Relaxed structures from a DFT study of the reaction O-Ru(C5H5)* + N2H4 → O-Ru(NHNH2)* + CpH (co-reactant's ligand exchange; following O-H* + RuCp2 → O-Ru(C5H5)* + CpH; the grafted Ru is bonded to one O and one OH of the surface) on α-cristobalite SiO2(101) with 4.9 single silanols per nm²

They can include metastable forms and reference structures, such as a clean host or a free molecule. Learned potentials proposed many of the starting structures, and made any amorphous part.

A slab (H18N2O64RuSi32), relaxed in r2SCAN+rVV10 with the first 40 atoms held:
117
Lattice="12.8567 0 0 -2.0524 12.6918 0 0 0 25" pbc="T T F"
H 7.08 2.814 6
H 3.353 5.987 6
H -0.375 9.16 6
H 8.755 12.333 6
H 1.73 0.184 6.474
H 10.859 3.357 6.474
H 7.132 6.53 6.474
H 3.405 9.703 6.474
O 5.86 1.102 7.332
O 2.133 4.275 7.332
O 11.262 7.448 7.332
O 7.535 10.621 7.332
Si 6.589 2.542 7.355
Si 2.862 5.715 7.355
Si -0.866 8.888 7.355
Si 8.264 12.061 7.355
Si 2.254 0.295 7.843
O 9.267 0.518 7.774
Si 11.383 3.467 7.843
O 5.539 3.691 7.774
Si 7.656 6.64 7.843
O 1.812 6.864 7.774
Si 3.929 9.813 7.843
O 10.941 10.037 7.774
O 0 2.816 7.898
O 9.129 5.989 7.898
O 5.402 9.162 7.898
O 1.675 12.335 7.898
Si 5.232 0.017 8.345
O 2.383 1.84 8.29
Si 1.505 3.19 8.345
O 11.512 5.013 8.29
Si 10.634 6.363 8.345
O 7.785 8.186 8.29
Si 6.907 9.536 8.345
O 4.058 11.358 8.29
O 7.806 2.577 8.414
O 4.078 5.75 8.414
O 0.351 8.923 8.414
O 9.481 12.096 8.414
Si 9.11 1.722 8.846
Si 1.644 8.065 8.837
O 10.408 2.681 8.86
Si 5.379 4.893 8.853
O 6.677 5.853 8.863
O 2.954 9.011 8.87
Si 10.78 11.237 8.856
O -0.774 12.192 8.863
O 5.25 0.608 9.846
O 1.55 3.844 9.817
O 10.679 7.029 9.811
O 6.879 10.143 9.845
O 8.957 1.149 10.342
O 1.378 7.447 10.304
O 5.212 4.336 10.362
O 10.591 10.667 10.357
O 0.179 2.117 11.219
O 9.175 5.402 11.195
Si 10.002 6.791 11.248
Si 4.637 0.41 11.327
Si 0.901 3.563 11.261
Si 6.283 9.998 11.339
O 5.455 8.598 11.437
O 1.764 11.707 11.394
O 3.632 1.646 11.623
O -0.166 4.728 11.601
O 9.009 8.008 11.592
O 5.328 11.245 11.693
Si 1.921 7.586 11.809
Si 9.476 1.428 11.852
Si 5.71 4.539 11.891
O 3.4 6.943 11.914
Si -1.744 10.843 11.884
O 10.932 0.78 12.103
O 7.183 3.932 12.129
O -0.277 10.198 12.068
O 9.625 3.008 12.158
O 2.119 9.171 12.168
Si 8.73 4.336 12.336
O 5.82 6.115 12.278
O -1.612 12.404 12.283
O 5.809 0.478 12.432
Si 12.485 1.104 12.367
O 2.062 3.622 12.388
O 11.164 6.752 12.374
Si 4.874 7.412 12.356
O 7.493 9.997 12.405
Si 1.246 10.586 12.452
Si -0.395 5.861 12.735
O 8.406 0.757 12.837
Si 3.39 2.774 12.756
O 0.9 6.836 12.805
Si 8.788 9.104 12.767
Si 5.131 12.396 12.84
O 4.658 3.775 12.851
O 10.078 10.075 12.86
O -0.152 1.812 13.82
O 8.963 5.004 13.805
O 4.752 7.929 13.934
O 1.632 10.859 13.971
H 9.868 4.955 14.146
Ru 3.064 9.375 14.117
H 0.742 1.748 14.182
O 3.036 2.085 14.19
O -0.752 5.155 14.157
O 8.443 8.361 14.17
H -0.388 4.276 14.317
H 8.769 7.463 14.29
H 5.578 8.225 14.34
O 5.084 11.822 14.34
H 4.478 11.044 14.433
H 3.602 1.367 14.49
N 3.564 9.639 15.872
H 2.287 11.066 16.236
H 4.286 9.117 16.368
N 2.975 10.532 16.758
H 3.667 11.155 17.167

A slab (H18N2O64RuSi32, net moment 2 μB), relaxed in r2SCAN+rVV10 with the first 40 atoms held:
117
Lattice="12.8567 0 0 -2.0524 12.6918 0 0 0 25" pbc="T T F"
H 7.08 2.814 6
H 3.353 5.987 6
H -0.375 9.16 6
H 8.755 12.333 6
H 1.73 0.184 6.474
H 10.859 3.357 6.474
H 7.132 6.53 6.474
H 3.405 9.703 6.474
O 5.86 1.102 7.332
O 2.133 4.275 7.332
O 11.262 7.448 7.332
O 7.535 10.621 7.332
Si 6.589 2.542 7.355
Si 2.862 5.715 7.355
Si -0.866 8.888 7.355
Si 8.264 12.061 7.355
Si 2.254 0.295 7.843
O 9.267 0.518 7.774
Si 11.383 3.467 7.843
O 5.539 3.691 7.774
Si 7.656 6.64 7.843
O 1.812 6.864 7.774
Si 3.929 9.813 7.843
O 10.941 10.037 7.774
O 0 2.816 7.898
O 9.129 5.989 7.898
O 5.402 9.162 7.898
O 1.675 12.335 7.898
Si 5.232 0.017 8.345
O 2.383 1.84 8.29
Si 1.505 3.19 8.345
O 11.512 5.013 8.29
Si 10.634 6.363 8.345
O 7.785 8.186 8.29
Si 6.907 9.536 8.345
O 4.058 11.358 8.29
O 7.806 2.577 8.414
O 4.078 5.75 8.414
O 0.351 8.923 8.414
O 9.481 12.096 8.414
Si 9.111 1.723 8.844
Si 1.642 8.063 8.835
O 10.408 2.682 8.859
Si 5.379 4.894 8.854
O 6.678 5.853 8.862
O 2.953 9.01 8.871
Si 10.78 11.237 8.857
O -0.773 12.191 8.862
O 1.55 3.841 9.818
O 10.681 7.027 9.81
O 6.883 10.149 9.844
O 5.255 0.6 9.852
O 8.955 1.148 10.338
O 1.368 7.424 10.292
O 5.21 4.351 10.369
O 10.589 10.671 10.359
O 0.177 2.104 11.211
O 9.177 5.396 11.19
Si 10.005 6.783 11.247
Si 4.639 0.395 11.332
Si 0.899 3.55 11.259
Si 6.284 9.988 11.335
O 5.456 8.583 11.397
O 1.756 11.697 11.384
O 3.64 1.636 11.63
O -0.173 4.709 11.601
O 9.012 8 11.592
O 5.327 11.224 11.714
Si 9.467 1.426 11.849
Si 1.905 7.569 11.797
Si 5.705 4.544 11.9
O 3.393 6.943 11.906
Si 11.102 10.843 11.89
O 10.923 0.778 12.1
O 7.179 3.941 12.133
O 2.087 9.151 12.145
O -0.289 10.199 12.079
O 9.617 3.005 12.159
Si 8.729 4.337 12.336
O 5.807 6.118 12.308
Si 4.866 7.42 12.335
O -1.624 12.402 12.295
Si 12.475 1.103 12.366
O 2.06 3.608 12.385
O 11.167 6.742 12.373
O 7.483 9.968 12.411
Si 1.243 10.57 12.435
O 5.798 0.441 12.454
Si -0.399 5.842 12.736
O 8.391 0.757 12.823
Si 3.389 2.765 12.76
O 0.903 6.809 12.803
Si 8.787 9.088 12.773
O 4.655 3.771 12.853
O 10.066 10.072 12.861
Si 5.131 12.378 12.858
O -0.165 1.825 13.813
O 8.965 5.01 13.801
O 4.725 8.003 13.896
O 1.646 10.846 13.958
H 9.866 4.951 14.149
Ru 3.048 9.389 14.113
H 0.721 1.748 14.191
O 3.034 2.084 14.195
O -0.758 5.135 14.157
O 8.453 8.341 14.174
H -0.408 4.25 14.311
H 8.778 7.442 14.292
H 5.542 8.215 14.37
O 5.146 11.851 14.373
H 3.614 1.39 14.521
H 4.598 11.067 14.6
N 3.662 9.834 15.852
H 2.252 11.144 16.225
H 4.28 9.252 16.41
N 3.1 10.828 16.687
H 3.733 11.626 16.725

A slab (H18N2O64RuSi32), relaxed in r2SCAN+rVV10 with the first 40 atoms held:
117
Lattice="12.8567 0 0 -2.0524 12.6918 0 0 0 25" pbc="T T F"
H 7.08 2.814 6
H 3.353 5.987 6
H -0.375 9.16 6
H 8.755 12.333 6
H 1.73 0.184 6.474
H 10.859 3.357 6.474
H 7.132 6.53 6.474
H 3.405 9.703 6.474
O 5.86 1.102 7.332
O 2.133 4.275 7.332
O 11.262 7.448 7.332
O 7.535 10.621 7.332
Si 6.589 2.542 7.355
Si 2.862 5.715 7.355
Si -0.866 8.888 7.355
Si 8.264 12.061 7.355
Si 2.254 0.295 7.843
O 9.267 0.518 7.774
Si 11.383 3.467 7.843
O 5.539 3.691 7.774
Si 7.656 6.64 7.843
O 1.812 6.864 7.774
Si 3.929 9.813 7.843
O 10.941 10.037 7.774
O 0 2.816 7.898
O 9.129 5.989 7.898
O 5.402 9.162 7.898
O 1.675 12.335 7.898
Si 5.232 0.017 8.345
O 2.383 1.84 8.29
Si 1.505 3.19 8.345
O 11.512 5.013 8.29
Si 10.634 6.363 8.345
O 7.785 8.186 8.29
Si 6.907 9.536 8.345
O 4.058 11.358 8.29
O 7.806 2.577 8.414
O 4.078 5.75 8.414
O 0.351 8.923 8.414
O 9.481 12.096 8.414
Si 9.111 1.723 8.842
Si 1.643 8.063 8.842
O 10.408 2.682 8.861
Si 5.379 4.892 8.853
O 6.677 5.853 8.863
O 2.954 9.011 8.869
Si 10.78 11.237 8.854
O -0.775 12.193 8.863
O 5.272 0.62 9.842
O 1.549 3.839 9.82
O 10.678 7.025 9.812
O 6.868 10.147 9.85
O 8.962 1.141 10.335
O 1.382 7.442 10.308
O 5.212 4.322 10.357
O 10.579 10.664 10.351
O 0.171 2.119 11.226
O 9.177 5.39 11.192
Si 10.001 6.781 11.247
Si 4.625 0.395 11.304
Si 0.903 3.562 11.266
Si 6.284 9.978 11.348
O 1.743 11.702 11.309
O 5.474 8.569 11.423
O 3.629 1.636 11.604
O -0.157 4.73 11.611
O 9.004 7.995 11.594
Si 9.48 1.419 11.842
Si 1.933 7.598 11.815
O 5.316 11.204 11.75
Si 5.708 4.519 11.887
O 3.404 6.93 11.9
Si -1.74 10.834 11.872
O -0.276 10.185 12.037
O 10.932 0.77 12.112
O 7.183 3.912 12.124
O 2.134 9.196 12.113
O 9.624 2.996 12.159
Si 8.727 4.325 12.33
O 5.82 6.092 12.271
O -1.609 12.397 12.27
O 5.78 0.435 12.437
Si 12.488 1.094 12.366
O 2.065 3.609 12.393
O 11.159 6.745 12.377
Si 4.877 7.394 12.353
O 7.498 9.985 12.412
Si 1.245 10.605 12.412
Si -0.386 5.873 12.736
O 8.403 0.738 12.816
Si 3.39 2.75 12.751
O 4.661 3.749 12.849
O 0.898 6.856 12.804
Si 8.799 9.094 12.767
O 10.083 10.071 12.854
Si 5.108 12.389 12.851
O -0.146 1.786 13.828
O 8.96 4.992 13.801
O 4.781 7.911 13.924
O 1.636 10.939 13.904
Ru 3.154 9.445 13.971
H 9.871 4.962 14.129
H 0.758 1.738 14.171
O 3.042 2.034 14.173
O -0.741 5.17 14.163
O 8.474 8.359 14.179
H -0.366 4.297 14.325
H 8.755 7.443 14.278
H 5.588 8.301 14.285
H 3.548 1.248 14.405
O 5.027 11.904 14.393
H 5.774 12.158 14.94
N 3.38 9.49 15.77
H 2.236 11.026 16.079
H 3.837 8.757 16.318
N 2.806 10.399 16.64
H 2.238 9.937 17.345

A slab (H18N2O64RuSi32), relaxed in r2SCAN+rVV10 with the first 40 atoms held:
117
Lattice="12.8567 0 0 -2.0524 12.6918 0 0 0 25" pbc="T T F"
H 7.08 2.814 6
H 3.353 5.987 6
H -0.375 9.16 6
H 8.755 12.333 6
H 1.73 0.184 6.474
H 10.859 3.357 6.474
H 7.132 6.53 6.474
H 3.405 9.703 6.474
O 5.86 1.102 7.332
O 2.133 4.275 7.332
O 11.262 7.448 7.332
O 7.535 10.621 7.332
Si 6.589 2.542 7.355
Si 2.862 5.715 7.355
Si -0.866 8.888 7.355
Si 8.264 12.061 7.355
Si 2.254 0.295 7.843
O 9.267 0.518 7.774
Si 11.383 3.467 7.843
O 5.539 3.691 7.774
Si 7.656 6.64 7.843
O 1.812 6.864 7.774
Si 3.929 9.813 7.843
O 10.941 10.037 7.774
O 0 2.816 7.898
O 9.129 5.989 7.898
O 5.402 9.162 7.898
O 1.675 12.335 7.898
Si 5.232 0.017 8.345
O 2.383 1.84 8.29
Si 1.505 3.19 8.345
O 11.512 5.013 8.29
Si 10.634 6.363 8.345
O 7.785 8.186 8.29
Si 6.907 9.536 8.345
O 4.058 11.358 8.29
O 7.806 2.577 8.414
O 4.078 5.75 8.414
O 0.351 8.923 8.414
O 9.481 12.096 8.414
Si 9.111 1.722 8.846
Si 1.644 8.065 8.837
O 10.408 2.682 8.86
Si 5.379 4.893 8.853
O 6.678 5.853 8.863
O 2.954 9.012 8.87
Si 10.78 11.237 8.855
O -0.774 12.191 8.863
O 5.25 0.606 9.848
O 1.551 3.843 9.818
O 10.682 7.028 9.81
O 6.88 10.142 9.846
O 8.96 1.151 10.343
O 1.384 7.448 10.306
O 5.211 4.337 10.362
O 10.58 10.666 10.353
O 0.184 2.115 11.221
O 9.181 5.395 11.189
Si 10.004 6.785 11.246
Si 4.638 0.407 11.33
Si 0.905 3.561 11.263
Si 6.284 9.994 11.34
O 5.456 8.594 11.435
O 1.758 11.709 11.397
O 3.637 1.647 11.626
O -0.159 4.727 11.604
O 9.008 8 11.59
O 5.326 11.237 11.698
Si 1.927 7.592 11.811
Si 9.479 1.425 11.854
Si 5.712 4.538 11.89
O 3.402 6.942 11.921
Si -1.748 10.836 11.878
O -0.282 10.184 12.042
O 10.936 0.778 12.102
O 7.185 3.929 12.123
O 9.626 3.004 12.166
O 2.13 9.182 12.157
Si 8.731 4.334 12.333
O 5.824 6.112 12.279
O -1.611 12.396 12.28
O 5.811 0.47 12.435
Si 12.49 1.098 12.366
O 2.066 3.62 12.39
O 11.164 6.748 12.375
Si 4.878 7.41 12.359
O 7.494 9.987 12.407
Si 1.231 10.586 12.449
Si -0.389 5.864 12.735
O 8.41 0.749 12.834
Si 3.395 2.774 12.759
O 0.9 6.847 12.805
Si 8.79 9.095 12.767
Si 5.133 12.39 12.846
O 4.663 3.775 12.853
O 10.078 10.068 12.858
O -0.144 1.804 13.821
O 8.96 5.013 13.798
O 4.762 7.933 13.936
O 1.583 10.848 13.975
H 9.862 4.96 14.145
Ru 3.075 9.395 14.084
H 0.752 1.743 14.178
O 3.041 2.087 14.195
O -0.737 5.158 14.16
O 8.457 8.346 14.169
H -0.386 4.272 14.307
H 8.746 7.431 14.262
H 5.579 8.277 14.323
O 5.097 11.823 14.347
H 3.62 1.387 14.509
H 4.458 11.073 14.464
N 3.332 9.462 15.891
H 2.056 10.894 16.233
H 3.921 8.823 16.428
N 2.75 10.37 16.758
H 2.328 9.912 17.56

A slab (H18N2O64RuSi32, net moment 2 μB), relaxed in r2SCAN+rVV10 with the first 40 atoms held:
117
Lattice="12.8567 0 0 -2.0524 12.6918 0 0 0 25" pbc="T T F"
H 7.08 2.814 6
H 3.353 5.987 6
H -0.375 9.16 6
H 8.755 12.333 6
H 1.73 0.184 6.474
H 10.859 3.357 6.474
H 7.132 6.53 6.474
H 3.405 9.703 6.474
O 5.86 1.102 7.332
O 2.133 4.275 7.332
O 11.262 7.448 7.332
O 7.535 10.621 7.332
Si 6.589 2.542 7.355
Si 2.862 5.715 7.355
Si -0.866 8.888 7.355
Si 8.264 12.061 7.355
Si 2.254 0.295 7.843
O 9.267 0.518 7.774
Si 11.383 3.467 7.843
O 5.539 3.691 7.774
Si 7.656 6.64 7.843
O 1.812 6.864 7.774
Si 3.929 9.813 7.843
O 10.941 10.037 7.774
O 0 2.816 7.898
O 9.129 5.989 7.898
O 5.402 9.162 7.898
O 1.675 12.335 7.898
Si 5.232 0.017 8.345
O 2.383 1.84 8.29
Si 1.505 3.19 8.345
O 11.512 5.013 8.29
Si 10.634 6.363 8.345
O 7.785 8.186 8.29
Si 6.907 9.536 8.345
O 4.058 11.358 8.29
O 7.806 2.577 8.414
O 4.078 5.75 8.414
O 0.351 8.923 8.414
O 9.481 12.096 8.414
Si 9.111 1.723 8.843
Si 1.642 8.062 8.835
O 10.408 2.682 8.859
Si 5.379 4.895 8.854
O 6.678 5.853 8.863
O 2.952 9.01 8.871
Si 10.779 11.237 8.857
O -0.773 12.19 8.862
O 1.549 3.838 9.819
O 10.685 7.026 9.811
O 6.882 10.154 9.843
O 5.257 0.593 9.857
O 8.956 1.147 10.335
O 1.37 7.416 10.29
O 5.207 4.352 10.368
O 10.581 10.671 10.358
O 0.176 2.095 11.21
O 9.183 5.384 11.181
Si 10.007 6.773 11.245
Si 4.637 0.383 11.336
Si 0.898 3.541 11.259
Si 6.28 9.979 11.332
O 5.452 8.572 11.369
O 1.742 11.691 11.373
O 3.645 1.63 11.635
O -0.175 4.699 11.602
O 9.01 7.985 11.59
O 5.321 11.206 11.734
Si 9.46 1.42 11.849
Si 1.902 7.565 11.795
Si 5.703 4.544 11.899
O 3.39 6.943 11.919
Si 11.091 10.837 11.89
O 10.918 0.774 12.101
O 7.177 3.941 12.127
O 2.076 9.148 12.139
O -0.301 10.189 12.073
O 9.613 2.998 12.168
Si 8.727 4.332 12.332
O 5.805 6.118 12.309
Si 4.869 7.422 12.328
O -1.632 12.394 12.302
Si 12.47 1.097 12.366
O 2.059 3.597 12.385
O 11.166 6.731 12.374
O 7.474 9.943 12.413
Si 1.229 10.566 12.427
O 5.785 0.41 12.471
Si -0.399 5.832 12.737
O 8.379 0.75 12.811
Si 3.392 2.761 12.762
O 0.9 6.804 12.802
Si 8.783 9.071 12.772
O 4.654 3.771 12.852
O 10.056 10.062 12.859
Si 5.126 12.361 12.88
O -0.169 1.826 13.811
O 8.96 5.019 13.793
O 4.751 8.034 13.88
O 1.629 10.847 13.948
H 9.857 4.953 14.149
Ru 3.059 9.408 14.104
H 0.717 1.746 14.189
O 3.039 2.088 14.201
O -0.751 5.125 14.159
O 8.46 8.316 14.172
H -0.42 4.229 14.296
H 8.751 7.402 14.263
H 5.577 8.261 14.331
O 5.186 11.875 14.4
H 3.641 1.422 14.545
H 4.627 11.162 14.774
N 3.664 9.887 15.84
H 2.399 11.354 16.115
H 4.276 9.304 16.406
N 2.96 10.754 16.712
H 2.299 10.212 17.268

A slab (H18N2O64RuSi32), relaxed in r2SCAN+rVV10 with the first 40 atoms held:
117
Lattice="12.8567 0 0 -2.0524 12.6918 0 0 0 25" pbc="T T F"
H 7.08 2.814 6
H 3.353 5.987 6
H -0.375 9.16 6
H 8.755 12.333 6
H 1.73 0.184 6.474
H 10.859 3.357 6.474
H 7.132 6.53 6.474
H 3.405 9.703 6.474
O 5.86 1.102 7.332
O 2.133 4.275 7.332
O 11.262 7.448 7.332
O 7.535 10.621 7.332
Si 6.589 2.542 7.355
Si 2.862 5.715 7.355
Si -0.866 8.888 7.355
Si 8.264 12.061 7.355
Si 2.254 0.294 7.843
O 9.266 0.518 7.774
Si 11.383 3.467 7.843
O 5.539 3.691 7.774
Si 7.656 6.64 7.843
O 1.812 6.864 7.774
Si 3.929 9.813 7.843
O 10.942 10.037 7.774
O 0 2.816 7.898
O 9.129 5.989 7.898
O 5.402 9.162 7.898
O 1.675 12.335 7.898
Si 5.232 0.017 8.345
O 2.383 1.84 8.29
Si 1.505 3.19 8.345
O 11.512 5.013 8.29
Si 10.634 6.363 8.345
O 7.785 8.186 8.29
Si 6.907 9.536 8.345
O 4.058 11.358 8.29
O 7.806 2.577 8.414
O 4.078 5.75 8.414
O 0.351 8.923 8.414
O 9.48 12.096 8.414
Si 1.646 8.055 8.84
Si 9.107 1.722 8.851
O 10.408 2.677 8.863
Si 5.376 4.898 8.858
O 6.682 5.847 8.862
O 2.95 9.011 8.861
Si 10.786 11.239 8.859
O -0.779 12.204 8.857
O 5.239 0.645 9.832
O 1.53 3.852 9.816
O 10.627 7.025 9.819
O 6.933 10.145 9.838
O 1.44 7.327 10.267
O 8.923 1.176 10.363
O 5.176 4.397 10.384
O 10.652 10.681 10.369
O -0.027 2.299 11.231
Si 0.816 3.679 11.243
Si 4.526 0.505 11.272
O 9.078 5.479 11.258
Si 9.923 6.863 11.257
Si 6.238 10.018 11.282
O 1.543 11.89 11.325
O 5.355 8.663 11.353
O 3.632 1.822 11.545
O -0.171 4.921 11.543
O 5.284 11.31 11.487
O 8.957 8.118 11.576
Si 1.853 7.752 11.767
O 1.897 9.349 11.768
Si 9.362 1.47 11.894
Si 5.596 4.666 11.927
Si 11.064 10.983 11.916
O 3.303 7.134 12.146
O 10.82 0.875 12.218
O 9.44 3.048 12.214
O 7.054 4.044 12.215
O -1.7 12.573 12.188
O 5.692 6.235 12.314
O -0.366 10.386 12.339
O 5.692 0.465 12.407
Si 12.378 1.241 12.378
O 1.948 3.678 12.402
Si 8.607 4.42 12.395
O 11.072 6.833 12.395
Si 4.821 7.595 12.439
O 7.365 10.017 12.439
Si 1.23 10.696 12.405
Si 3.307 2.865 12.735
Si -0.433 6.012 12.71
Si 5.011 12.369 12.676
O 8.291 0.71 12.848
O 0.794 7.07 12.799
Si 8.74 9.208 12.767
O 9.934 10.287 12.835
O 4.522 3.92 12.883
O -0.197 1.913 13.839
O 1.87 11.029 13.823
O 8.843 5.073 13.867
O 5.083 8.266 13.926
O 2.968 2.083 14.123
O -0.686 5.266 14.136
O 4.82 11.512 14.08
H 0.717 1.852 14.153
H -0.396 4.349 14.218
H 9.757 5.155 14.168
H 8.357 7.571 14.244
O 8.653 8.485 14.21
Ru 3.427 9.751 14.214
H 3.499 1.315 14.361
H 5.633 11.245 14.52
H 2.218 7.297 14.661
H 4.842 7.826 14.773
N 2.268 8.26 14.981
H 1.362 8.572 15.325
N 3.391 8.541 15.795
H 3.071 8.973 16.66

A slab (H18N2O64RuSi32, net moment 2 μB), relaxed in r2SCAN+rVV10 with the first 40 atoms held:
117
Lattice="12.8567 0 0 -2.0524 12.6918 0 0 0 25" pbc="T T F"
H 7.08 2.814 6
H 3.353 5.987 6
H -0.375 9.16 6
H 8.755 12.333 6
H 1.73 0.184 6.474
H 10.859 3.357 6.474
H 7.132 6.53 6.474
H 3.405 9.703 6.474
O 5.86 1.102 7.332
O 2.133 4.275 7.332
O 11.262 7.448 7.332
O 7.535 10.621 7.332
Si 6.589 2.542 7.355
Si 2.862 5.715 7.355
Si -0.866 8.888 7.355
Si 8.264 12.061 7.355
Si 2.254 0.294 7.843
O 9.266 0.518 7.774
Si 11.383 3.467 7.843
O 5.539 3.691 7.774
Si 7.656 6.64 7.843
O 1.812 6.864 7.774
Si 3.929 9.813 7.843
O 10.942 10.037 7.774
O 0 2.816 7.898
O 9.129 5.989 7.898
O 5.402 9.162 7.898
O 1.675 12.335 7.898
Si 5.232 0.017 8.345
O 2.383 1.84 8.29
Si 1.505 3.19 8.345
O 11.512 5.013 8.29
Si 10.634 6.363 8.345
O 7.785 8.186 8.29
Si 6.907 9.536 8.345
O 4.058 11.358 8.29
O 7.806 2.577 8.414
O 4.078 5.75 8.414
O 0.351 8.923 8.414
O 9.48 12.096 8.414
Si 9.105 1.72 8.851
O 10.407 2.675 8.864
Si 5.373 4.886 8.851
O 6.678 5.842 8.866
Si 1.655 8.068 8.852
O 2.955 9.023 8.863
Si 10.779 11.239 8.853
O -0.776 12.194 8.863
O 5.296 0.697 9.797
O 1.54 3.83 9.827
O 10.647 6.985 9.837
O 6.882 10.173 9.83
O 5.14 4.265 10.322
O 8.927 1.148 10.356
O 1.502 7.51 10.366
O 10.573 10.677 10.352
O 1.755 11.698 11.114
Si 4.577 0.422 11.204
O 0.036 2.224 11.248
Si 0.881 3.607 11.277
O 9.177 5.398 11.326
Si 9.999 6.793 11.303
O 5.52 8.506 11.343
Si 6.28 9.931 11.306
O 3.546 1.618 11.516
O -0.082 4.857 11.618
O 9.026 8.034 11.636
O 5.236 11.122 11.677
Si 5.638 4.458 11.85
Si 9.411 1.396 11.881
Si 1.97 7.77 11.894
Si -1.763 10.907 11.871
O 7.115 3.835 12.032
O -0.289 10.295 12.066
O 10.868 0.77 12.159
O 9.52 2.959 12.248
O 5.754 6.023 12.191
O 3.419 7.149 12.236
O -1.646 12.482 12.222
O 5.742 0.457 12.333
O 2.076 9.339 12.264
Si 1.241 10.748 12.342
Si 12.418 1.154 12.375
O 2.029 3.566 12.417
Si 8.619 4.3 12.383
O 11.175 6.775 12.418
Si 5.006 7.427 12.448
O 7.483 10.02 12.374
Si 3.343 2.671 12.731
Si 5.02 12.337 12.707
O 8.347 0.619 12.839
O 4.613 3.671 12.83
Si -0.328 5.964 12.773
Si 8.795 9.161 12.788
O 0.902 7.024 12.868
O 10.074 10.146 12.867
O 1.561 11.488 13.724
O -0.203 1.818 13.848
O 8.649 4.882 13.893
O 5.43 7.948 13.911
H 3.29 0.899 14.096
O 3.043 1.842 14.098
H 0.705 1.769 14.176
O -0.525 5.256 14.221
H 9.419 5.373 14.192
O 8.56 8.49 14.241
O 4.733 11.703 14.223
H -0.437 4.297 14.26
H 7.659 8.167 14.383
H 4.772 8.154 14.636
Ru 3.026 10.384 14.69
H 2.077 7.871 14.804
H 5.253 12.059 14.948
N 2.283 8.649 15.43
N 3.667 8.768 15.738
H 1.658 8.636 16.231
H 3.751 8.913 16.745

A slab (H18N2O64RuSi32), relaxed in r2SCAN+rVV10 with the first 40 atoms held:
117
Lattice="12.8567 0 0 -2.0524 12.6918 0 0 0 25" pbc="T T F"
H 7.08 2.814 6
H 3.353 5.987 6
H -0.375 9.16 6
H 8.755 12.333 6
H 1.73 0.184 6.474
H 10.859 3.357 6.474
H 7.132 6.53 6.474
H 3.405 9.703 6.474
O 5.86 1.102 7.332
O 2.133 4.275 7.332
O 11.262 7.448 7.332
O 7.535 10.621 7.332
Si 6.589 2.542 7.355
Si 2.862 5.715 7.355
Si -0.866 8.888 7.355
Si 8.264 12.061 7.355
Si 2.254 0.295 7.843
O 9.267 0.518 7.774
Si 11.383 3.467 7.843
O 5.539 3.691 7.774
Si 7.656 6.64 7.843
O 1.812 6.864 7.774
Si 3.929 9.813 7.843
O 10.941 10.037 7.774
O 0 2.816 7.898
O 9.129 5.989 7.898
O 5.402 9.162 7.898
O 1.675 12.335 7.898
Si 5.232 0.017 8.345
O 2.383 1.84 8.29
Si 1.505 3.19 8.345
O 11.512 5.013 8.29
Si 10.634 6.363 8.345
O 7.785 8.186 8.29
Si 6.907 9.536 8.345
O 4.058 11.358 8.29
O 7.806 2.577 8.414
O 4.078 5.75 8.414
O 0.351 8.923 8.414
O 9.481 12.096 8.414
Si 10.778 11.237 8.842
Si 9.107 1.719 8.853
O 10.408 2.676 8.863
Si 5.378 4.891 8.855
O 6.68 5.847 8.864
Si 1.649 8.067 8.853
O 2.956 9.016 8.864
O -0.777 12.194 8.866
O 5.274 0.667 9.815
O 1.527 3.827 9.831
O 10.663 7.009 9.821
O 6.909 10.159 9.837
O 10.546 10.635 10.32
O 8.947 1.146 10.357
O 5.193 4.312 10.354
O 1.435 7.507 10.353
O 9.214 5.335 11.221
O 1.839 11.654 11.241
Si 4.629 0.397 11.264
O 0.104 2.171 11.279
Si 0.886 3.59 11.286
Si 9.996 6.752 11.26
O 5.518 8.523 11.349
Si 6.29 9.946 11.313
O 3.581 1.59 11.582
O 8.978 7.952 11.615
O -0.128 4.788 11.65
O 5.291 11.163 11.666
Si -1.743 10.821 11.82
Si 9.434 1.362 11.888
Si 5.678 4.508 11.889
Si 1.949 7.704 11.878
O -0.264 10.215 11.947
O 3.409 7.044 12.05
O 10.901 0.732 12.146
O 7.158 3.905 12.117
O -1.625 12.394 12.193
O 9.558 2.93 12.252
O 5.781 6.069 12.28
O 2.085 9.249 12.309
O 5.797 0.47 12.376
Si 12.456 1.077 12.358
O 2.049 3.58 12.414
Si 8.7 4.295 12.36
O 11.156 6.767 12.387
Si 4.931 7.44 12.407
O 7.491 9.971 12.402
Si 1.247 10.642 12.378
Si 3.372 2.7 12.74
O 4.642 3.695 12.836
Si -0.369 5.941 12.766
O 0.91 6.92 12.847
Si 8.798 9.089 12.756
O 10.087 10.07 12.822
Si 5.06 12.312 12.794
O 8.398 0.599 12.857
O 8.914 4.992 13.821
O 1.436 11.384 13.798
O -0.142 1.613 13.884
O 4.981 8.029 13.916
H 0.774 1.857 14.09
O 3.008 1.947 14.144
H 9.81 4.939 14.178
O -0.735 5.286 14.213
O 8.536 8.401 14.207
H 3.41 1.078 14.288
H 8.713 7.456 14.279
H 5.817 8.367 14.25
O 4.843 11.684 14.269
H -0.862 12.327 14.443
H 3.935 11.415 14.452
H -0.129 4.648 14.595
N -0.945 11.554 15.112
H 10.032 12.197 15.205
Ru 0.476 10.49 15.292
N 10.7 11.638 15.726
H 10.343 10.737 16.014
